Relaxed crystal structures

MnFeP (P4/nmm), relaxed in r2SCAN:
{"group": "P4/nmm", "origin": 1, "cell": {"a": 3.558, "c": 6.072}, "sites": [["Fe", "2a", 0, 0, 0], ["Mn", "2c", 0, 0.5, 0.3495], ["P", "2c", 0, 0.5, 0.7461]]}

MnFeP (Pm), relaxed in r2SCAN:
{"group": "Pm", "cell": {"a": 6.073, "b": 3.276, "c": 6.179, "beta": 119.38}, "sites": [["Mn", "1a", 0, 0, 0], ["Mn", "1a", 0.2491, 0, 0.5203], ["Mn", "1a", 0.5235, 0, 0.2638], ["Fe", "1b", 0.2556, 0.5, 0.8565], ["Fe", "1b", 0.6634, 0.5, 0.6897], ["Fe", "1b", 0.8254, 0.5, 0.218], ["P", "1a", 0.5816, 0, 0.9196], ["P", "1a", 0.9164, 0, 0.5853], ["P", "1b", 0.2627, 0.5, 0.27]]}
